Relaxed structures from a DFT study of Ru(PF3)4 adsorbed on Ru(0001)

They can include metastable forms and reference structures, such as a clean host or a free molecule. Learned potentials proposed many of the starting structures, and made any amorphous part.

A slab (F12P4Ru101), relaxed in rev-vdW-DF2 with the first 50 atoms held:
117
Lattice="13.5531 0 0 -6.7765 11.7373 0 0 0 25" pbc="T T F"
Ru 0 1.565 6
Ru 2.711 1.565 6
Ru 5.421 1.565 6
Ru 8.132 1.565 6
Ru 10.842 1.565 6
Ru -1.355 3.912 6
Ru 1.355 3.912 6
Ru 4.066 3.912 6
Ru 6.777 3.912 6
Ru 9.487 3.912 6
Ru -2.711 6.26 6
Ru 0 6.26 6
Ru 2.711 6.26 6
Ru 5.421 6.26 6
Ru 8.132 6.26 6
Ru -4.066 8.607 6
Ru -1.355 8.607 6
Ru 1.355 8.607 6
Ru 4.066 8.607 6
Ru 6.776 8.607 6
Ru -5.421 10.955 6
Ru -2.711 10.955 6
Ru 0 10.955 6
Ru 2.711 10.955 6
Ru 5.421 10.955 6
Ru 1.355 0.782 8.138
Ru 4.066 0.782 8.138
Ru 6.777 0.782 8.138
Ru 9.487 0.782 8.138
Ru 12.198 0.782 8.138
Ru 0 3.13 8.138
Ru 2.711 3.13 8.138
Ru 5.421 3.13 8.138
Ru 8.132 3.13 8.138
Ru 10.843 3.13 8.138
Ru -1.355 5.477 8.138
Ru 1.355 5.477 8.138
Ru 4.066 5.477 8.138
Ru 6.777 5.477 8.138
Ru 9.487 5.477 8.138
Ru -2.711 7.825 8.138
Ru 0 7.825 8.138
Ru 2.711 7.825 8.138
Ru 5.421 7.825 8.138
Ru 8.132 7.825 8.138
Ru -4.066 10.172 8.138
Ru -1.355 10.172 8.138
Ru 1.355 10.172 8.138
Ru 4.066 10.172 8.138
Ru 6.777 10.172 8.138
Ru 4.051 3.925 10.25
Ru 0.003 1.566 10.284
Ru 2.711 1.556 10.28
Ru 5.41 1.561 10.268
Ru 8.137 1.572 10.264
Ru 10.843 1.569 10.28
Ru -1.358 3.91 10.282
Ru 1.348 3.916 10.28
Ru 6.784 3.913 10.264
Ru 9.488 3.913 10.273
Ru -2.711 6.264 10.288
Ru 0.002 6.258 10.277
Ru 2.707 6.265 10.279
Ru 5.414 6.26 10.275
Ru 8.131 6.263 10.284
Ru -4.067 8.602 10.264
Ru -1.366 8.608 10.276
Ru 1.359 8.602 10.276
Ru 4.062 8.607 10.276
Ru 6.781 8.614 10.269
Ru -0.003 10.939 10.258
Ru -5.428 10.961 10.264
Ru -2.706 10.96 10.277
Ru 2.71 10.953 10.276
Ru 5.421 10.951 10.282
Ru 1.346 0.799 12.339
Ru 6.813 0.781 12.33
Ru 9.498 0.775 12.338
Ru 12.198 0.784 12.342
Ru -0.005 3.126 12.343
Ru 2.7 3.133 12.34
Ru 10.846 3.132 12.342
Ru 5.431 3.16 12.324
Ru -1.355 5.479 12.342
Ru 1.353 5.482 12.342
Ru 4.063 5.48 12.334
Ru 6.776 5.492 12.337
Ru 9.49 5.473 12.342
Ru -2.707 7.802 12.342
Ru 0.001 7.822 12.338
Ru 2.709 7.826 12.347
Ru 5.424 7.826 12.337
Ru 8.121 7.807 12.336
Ru -1.332 10.163 12.341
Ru 1.355 10.169 12.33
Ru 4.068 10.17 12.34
Ru 6.747 10.176 12.337
Ru 4.106 0.812 12.368
Ru 8.076 3.105 12.382
Ru -4.07 10.175 12.453
Ru 6.333 2.088 14.525
P -4.229 10.142 14.65
F 3.157 2.772 15.264
F -5.646 9.94 15.334
F -0.954 10.62 15.299
F 8.045 4.721 15.549
F -3.453 9.048 15.486
F -3.791 11.401 15.506
F 9.383 2.733 15.604
P 4.681 3.035 15.642
P 6.624 0.213 15.652
P 7.86 3.154 15.674
F 4.591 4.614 15.741
F 1.287 11.292 15.741
F 6.312 0.199 17.2
F 4.536 2.738 17.185
F 7.734 3.114 17.25

A slab (F12P4Ru101), relaxed in rev-vdW-DF2 with the first 50 atoms held:
117
Lattice="13.5531 0 0 -6.7765 11.7373 0 0 0 25" pbc="T T F"
Ru 0 1.565 6
Ru 2.711 1.565 6
Ru 5.421 1.565 6
Ru 8.132 1.565 6
Ru 10.842 1.565 6
Ru -1.355 3.912 6
Ru 1.355 3.912 6
Ru 4.066 3.912 6
Ru 6.777 3.912 6
Ru 9.487 3.912 6
Ru -2.711 6.26 6
Ru 0 6.26 6
Ru 2.711 6.26 6
Ru 5.421 6.26 6
Ru 8.132 6.26 6
Ru -4.066 8.607 6
Ru -1.355 8.607 6
Ru 1.355 8.607 6
Ru 4.066 8.607 6
Ru 6.776 8.607 6
Ru -5.421 10.955 6
Ru -2.711 10.955 6
Ru 0 10.955 6
Ru 2.711 10.955 6
Ru 5.421 10.955 6
Ru 1.355 0.782 8.138
Ru 4.066 0.782 8.138
Ru 6.777 0.782 8.138
Ru 9.487 0.782 8.138
Ru 12.198 0.782 8.138
Ru 0 3.13 8.138
Ru 2.711 3.13 8.138
Ru 5.421 3.13 8.138
Ru 8.132 3.13 8.138
Ru 10.843 3.13 8.138
Ru -1.355 5.477 8.138
Ru 1.355 5.477 8.138
Ru 4.066 5.477 8.138
Ru 6.777 5.477 8.138
Ru 9.487 5.477 8.138
Ru -2.711 7.825 8.138
Ru 0 7.825 8.138
Ru 2.711 7.825 8.138
Ru 5.421 7.825 8.138
Ru 8.132 7.825 8.138
Ru -4.066 10.172 8.138
Ru -1.355 10.172 8.138
Ru 1.355 10.172 8.138
Ru 4.066 10.172 8.138
Ru 6.777 10.172 8.138
Ru 1.329 3.929 10.248
Ru 2.707 1.549 10.261
Ru -0.005 1.56 10.29
Ru 5.42 1.565 10.281
Ru 8.137 1.568 10.284
Ru 10.839 1.558 10.275
Ru -1.361 3.913 10.28
Ru 4.077 3.92 10.255
Ru 6.777 3.908 10.285
Ru 9.482 3.909 10.281
Ru -2.712 6.26 10.279
Ru -0.002 6.266 10.257
Ru 2.708 6.266 10.258
Ru 5.42 6.258 10.272
Ru 8.138 6.259 10.271
Ru -4.07 8.607 10.295
Ru -1.356 8.606 10.284
Ru 1.355 8.604 10.276
Ru 4.062 8.608 10.293
Ru 6.775 8.614 10.268
Ru -0.003 10.948 10.278
Ru -5.422 10.956 10.287
Ru -2.714 10.954 10.273
Ru 2.711 10.956 10.273
Ru 5.417 10.955 10.276
Ru 6.795 0.771 12.338
Ru 9.501 0.779 12.34
Ru 12.192 0.771 12.342
Ru -0.052 3.113 12.346
Ru 2.721 3.096 12.283
Ru 8.141 3.137 12.338
Ru 10.828 3.121 12.34
Ru -1.373 5.489 12.334
Ru 4.064 5.482 12.335
Ru 6.788 5.482 12.342
Ru 9.524 5.454 12.336
Ru -2.702 7.823 12.34
Ru 0.003 7.82 12.342
Ru 2.698 7.829 12.342
Ru 5.426 7.822 12.341
Ru 8.121 7.82 12.346
Ru -1.358 10.14 12.332
Ru -4.066 10.166 12.346
Ru 1.365 10.156 12.333
Ru 4.056 10.172 12.342
Ru 6.772 10.204 12.337
Ru 1.362 0.752 12.361
Ru 4.066 0.804 12.39
Ru 5.371 3.134 12.374
Ru 1.367 5.471 12.405
F 6.794 7.041 13.989
P 1.853 4.241 14.285
F 6.61 0.76 14.73
Ru 3.599 2.487 14.672
F 0.44 3.542 14.819
P 5.044 0.845 15.166
F -2.047 11.029 15.252
F 4.774 5.473 15.491
F 1.987 5.177 15.599
F 0.9 0.96 15.789
P 4.778 3.942 15.866
F 6.337 3.741 15.975
P 2.214 1.706 16.241
F 5.444 0.958 16.708
F 2.733 0.608 17.244
F 1.582 2.679 17.299
F 4.478 4.099 17.404

A slab (F12P4Ru101), relaxed in rev-vdW-DF2 with the first 50 atoms held:
117
Lattice="13.5531 0 0 -6.7765 11.7373 0 0 0 25" pbc="T T F"
Ru 0 1.565 6
Ru 2.711 1.565 6
Ru 5.421 1.565 6
Ru 8.132 1.565 6
Ru 10.842 1.565 6
Ru -1.355 3.912 6
Ru 1.355 3.912 6
Ru 4.066 3.912 6
Ru 6.777 3.912 6
Ru 9.487 3.912 6
Ru -2.711 6.26 6
Ru 0 6.26 6
Ru 2.711 6.26 6
Ru 5.421 6.26 6
Ru 8.132 6.26 6
Ru -4.066 8.607 6
Ru -1.355 8.607 6
Ru 1.355 8.607 6
Ru 4.066 8.607 6
Ru 6.776 8.607 6
Ru -5.421 10.955 6
Ru -2.711 10.955 6
Ru 0 10.955 6
Ru 2.711 10.955 6
Ru 5.421 10.955 6
Ru 1.355 0.782 8.138
Ru 4.066 0.782 8.138
Ru 6.777 0.782 8.138
Ru 9.487 0.782 8.138
Ru 12.198 0.782 8.138
Ru 0 3.13 8.138
Ru 2.711 3.13 8.138
Ru 5.421 3.13 8.138
Ru 8.132 3.13 8.138
Ru 10.843 3.13 8.138
Ru -1.355 5.477 8.138
Ru 1.355 5.477 8.138
Ru 4.066 5.477 8.138
Ru 6.777 5.477 8.138
Ru 9.487 5.477 8.138
Ru -2.711 7.825 8.138
Ru 0 7.825 8.138
Ru 2.711 7.825 8.138
Ru 5.421 7.825 8.138
Ru 8.132 7.825 8.138
Ru -4.066 10.172 8.138
Ru -1.355 10.172 8.138
Ru 1.355 10.172 8.138
Ru 4.066 10.172 8.138
Ru 6.777 10.172 8.138
Ru -1.378 3.926 10.247
Ru 0.004 1.554 10.269
Ru 2.712 1.564 10.278
Ru 5.425 1.573 10.264
Ru 8.136 1.565 10.282
Ru 10.838 1.568 10.275
Ru 1.36 3.921 10.273
Ru 4.073 3.909 10.251
Ru 6.775 3.915 10.279
Ru 9.478 3.913 10.276
Ru -2.719 6.27 10.278
Ru 0.005 6.258 10.288
Ru 2.706 6.258 10.284
Ru 5.424 6.269 10.277
Ru 8.131 6.26 10.278
Ru -4.069 8.613 10.285
Ru -1.352 8.607 10.278
Ru 1.357 8.603 10.276
Ru 4.064 8.607 10.279
Ru 6.771 8.61 10.28
Ru -5.417 10.959 10.278
Ru -2.714 10.952 10.267
Ru -0.007 10.957 10.27
Ru 2.714 10.954 10.272
Ru 5.418 10.951 10.28
Ru 6.822 0.784 12.333
Ru 9.493 0.776 12.336
Ru 12.193 0.771 12.339
Ru -0.057 3.108 12.29
Ru 8.134 3.139 12.342
Ru 10.829 3.126 12.331
Ru 5.416 3.157 12.33
Ru -1.368 5.495 12.343
Ru 4.079 5.481 12.339
Ru 6.777 5.471 12.338
Ru 9.472 5.481 12.337
Ru -2.721 7.835 12.337
Ru 0.013 7.834 12.339
Ru 2.705 7.816 12.346
Ru 5.418 7.829 12.343
Ru 8.132 7.83 12.34
Ru -1.338 10.131 12.334
Ru -4.081 10.162 12.341
Ru 1.359 10.168 12.334
Ru 4.061 10.17 12.345
Ru 6.776 10.171 12.344
Ru 1.335 0.844 12.384
Ru 2.722 3.114 12.356
Ru 1.365 5.463 12.385
Ru 4.098 0.771 12.468
Ru 1.139 3.286 14.508
P 4.674 0.56 14.59
F 6.226 0.696 14.985
F -1.208 5.602 14.976
F 4.194 4.477 15.349
F -2.36 10.951 15.383
F 11.554 3.43 15.547
P -0.61 4.19 15.466
F 1.724 0.15 15.599
F 12.994 0.78 15.696
P 0.864 1.475 15.728
F 4.163 1.547 15.719
P 2.657 4.349 15.738
F 2.407 5.892 15.999
F -0.528 4.582 16.996
F 2.878 3.924 17.242
F 0.978 1.614 17.296

A slab (F12P4Ru101), relaxed in rev-vdW-DF2 with the first 50 atoms held:
117
Lattice="13.5531 0 0 -6.7765 11.7373 0 0 0 25" pbc="T T F"
Ru 0 1.565 6
Ru 2.711 1.565 6
Ru 5.421 1.565 6
Ru 8.132 1.565 6
Ru 10.842 1.565 6
Ru -1.355 3.912 6
Ru 1.355 3.912 6
Ru 4.066 3.912 6
Ru 6.777 3.912 6
Ru 9.487 3.912 6
Ru -2.711 6.26 6
Ru 0 6.26 6
Ru 2.711 6.26 6
Ru 5.421 6.26 6
Ru 8.132 6.26 6
Ru -4.066 8.607 6
Ru -1.355 8.607 6
Ru 1.355 8.607 6
Ru 4.066 8.607 6
Ru 6.776 8.607 6
Ru -5.421 10.955 6
Ru -2.711 10.955 6
Ru 0 10.955 6
Ru 2.711 10.955 6
Ru 5.421 10.955 6
Ru 1.355 0.782 8.138
Ru 4.066 0.782 8.138
Ru 6.777 0.782 8.138
Ru 9.487 0.782 8.138
Ru 12.198 0.782 8.138
Ru 0 3.13 8.138
Ru 2.711 3.13 8.138
Ru 5.421 3.13 8.138
Ru 8.132 3.13 8.138
Ru 10.843 3.13 8.138
Ru -1.355 5.477 8.138
Ru 1.355 5.477 8.138
Ru 4.066 5.477 8.138
Ru 6.777 5.477 8.138
Ru 9.487 5.477 8.138
Ru -2.711 7.825 8.138
Ru 0 7.825 8.138
Ru 2.711 7.825 8.138
Ru 5.421 7.825 8.138
Ru 8.132 7.825 8.138
Ru -4.066 10.172 8.138
Ru -1.355 10.172 8.138
Ru 1.355 10.172 8.138
Ru 4.066 10.172 8.138
Ru 6.777 10.172 8.138
Ru 2.733 6.276 10.247
Ru -0.004 1.558 10.286
Ru 2.702 1.576 10.287
Ru 5.424 1.564 10.278
Ru 8.124 1.565 10.29
Ru 10.843 1.569 10.26
Ru -1.36 3.918 10.279
Ru 1.369 3.912 10.255
Ru 4.064 3.901 10.294
Ru 6.778 3.911 10.277
Ru 9.484 3.91 10.282
Ru -2.714 6.257 10.275
Ru -0.01 6.269 10.255
Ru 5.431 6.263 10.282
Ru 8.134 6.255 10.278
Ru -4.068 8.605 10.283
Ru -1.36 8.608 10.273
Ru 1.356 8.608 10.265
Ru 4.064 8.608 10.276
Ru 6.778 8.605 10.28
Ru 2.7 10.949 10.269
Ru -5.418 10.954 10.279
Ru -2.708 10.956 10.282
Ru -0.001 10.958 10.275
Ru 5.428 10.952 10.269
Ru 1.371 0.749 12.344
Ru 12.176 0.732 12.335
Ru 4.059 0.79 12.344
Ru 6.771 0.778 12.342
Ru 9.485 0.773 12.341
Ru 5.426 3.115 12.344
Ru 8.126 3.131 12.342
Ru 10.797 3.165 12.335
Ru 1.35 5.469 12.298
Ru 4.123 5.452 12.346
Ru 6.791 5.472 12.338
Ru 9.487 5.478 12.343
Ru -2.742 7.829 12.335
Ru 5.44 7.83 12.335
Ru 8.125 7.817 12.344
Ru -0.038 7.852 12.346
Ru 6.812 10.146 12.334
Ru -4.067 10.174 12.337
Ru -1.375 10.191 12.331
Ru 1.343 10.181 12.33
Ru 4.068 10.178 12.333
Ru -0.018 3.106 12.446
Ru 2.718 3.112 12.372
Ru -1.345 5.454 12.358
Ru 2.706 7.795 12.394
F 4.077 11.72 13.988
P 2.323 6.594 14.338
F -0.353 8.018 14.295
P -0.431 2.758 14.601
Ru 0.791 4.664 14.678
F 3.8 5.928 14.769
F 11.641 2.751 15.219
F 0.066 1.474 15.405
F -2.022 6.08 15.606
F 2.227 7.519 15.64
F 3.385 3.137 15.929
P -0.59 5.652 16.097
P 2.1 3.959 16.316
F -0.194 6.935 16.894
F -1.051 4.774 17.325
F 2.766 4.984 17.303
F 1.513 2.974 17.39

A slab (F12P4Ru101), relaxed in rev-vdW-DF2 with the first 50 atoms held:
117
Lattice="13.5531 0 0 -6.7765 11.7373 0 0 0 25" pbc="T T F"
Ru 0 1.565 6
Ru 2.711 1.565 6
Ru 5.421 1.565 6
Ru 8.132 1.565 6
Ru 10.842 1.565 6
Ru -1.355 3.912 6
Ru 1.355 3.912 6
Ru 4.066 3.912 6
Ru 6.777 3.912 6
Ru 9.487 3.912 6
Ru -2.711 6.26 6
Ru 0 6.26 6
Ru 2.711 6.26 6
Ru 5.421 6.26 6
Ru 8.132 6.26 6
Ru -4.066 8.607 6
Ru -1.355 8.607 6
Ru 1.355 8.607 6
Ru 4.066 8.607 6
Ru 6.776 8.607 6
Ru -5.421 10.955 6
Ru -2.711 10.955 6
Ru 0 10.955 6
Ru 2.711 10.955 6
Ru 5.421 10.955 6
Ru 1.355 0.782 8.138
Ru 4.066 0.782 8.138
Ru 6.777 0.782 8.138
Ru 9.487 0.782 8.138
Ru 12.198 0.782 8.138
Ru 0 3.13 8.138
Ru 2.711 3.13 8.138
Ru 5.421 3.13 8.138
Ru 8.132 3.13 8.138
Ru 10.843 3.13 8.138
Ru -1.355 5.477 8.138
Ru 1.355 5.477 8.138
Ru 4.066 5.477 8.138
Ru 6.777 5.477 8.138
Ru 9.487 5.477 8.138
Ru -2.711 7.825 8.138
Ru 0 7.825 8.138
Ru 2.711 7.825 8.138
Ru 5.421 7.825 8.138
Ru 8.132 7.825 8.138
Ru -4.066 10.172 8.138
Ru -1.355 10.172 8.138
Ru 1.355 10.172 8.138
Ru 4.066 10.172 8.138
Ru 6.777 10.172 8.138
Ru 0.004 1.563 10.284
Ru 2.712 1.559 10.277
Ru 5.434 1.569 10.26
Ru 8.144 1.567 10.269
Ru 10.847 1.561 10.28
Ru -1.353 3.912 10.277
Ru 1.353 3.915 10.277
Ru 4.065 3.917 10.271
Ru 6.777 3.916 10.277
Ru 9.488 3.913 10.278
Ru 8.127 6.249 10.276
Ru -2.708 6.26 10.273
Ru 0 6.259 10.276
Ru 2.709 6.26 10.275
Ru 5.418 6.261 10.268
Ru -4.063 8.609 10.273
Ru -1.364 8.625 10.292
Ru 1.354 8.609 10.274
Ru 4.063 8.605 10.272
Ru 6.772 8.604 10.277
Ru -0.007 10.944 10.291
Ru -5.418 10.952 10.292
Ru -2.702 10.957 10.256
Ru 2.707 10.951 10.276
Ru 5.414 10.956 10.281
Ru 4.069 0.801 12.325
Ru 6.81 0.783 12.329
Ru 9.502 0.78 12.332
Ru 12.191 0.793 12.34
Ru -0.001 3.126 12.343
Ru 5.414 3.147 12.33
Ru 8.151 3.143 12.328
Ru 10.847 3.128 12.339
Ru 2.689 3.152 12.332
Ru -1.355 5.476 12.339
Ru 1.354 5.482 12.342
Ru 4.062 5.483 12.335
Ru 6.765 5.463 12.331
Ru 9.494 5.458 12.331
Ru -2.685 7.796 12.334
Ru -0.002 7.824 12.342
Ru 2.708 7.824 12.34
Ru 5.394 7.812 12.329
Ru 8.127 7.778 12.323
Ru 1.352 10.156 12.342
Ru 4.04 10.169 12.338
Ru 6.722 10.18 12.337
Ru 1.386 0.808 12.37
Ru -1.38 10.171 12.401
Ru -4.126 10.125 12.478
F 8.426 8.035 14.593
P -4.841 9.7 14.662
F 7.137 10.129 14.741
Ru -3.087 11.396 14.688
F 6.836 0.984 14.82
F 5.207 2.792 14.884
P 5.261 1.199 15.085
F -2.119 8.405 15.778
F 0.807 0.745 16.025
P -1.954 9.963 15.985
F -0.377 10.025 15.982
P 2.378 0.775 16.114
F 2.555 2.344 16.172
F -4.82 9.476 16.281
F 5.46 1.337 16.664
F -2.155 9.995 17.544
F 2.508 0.488 17.654
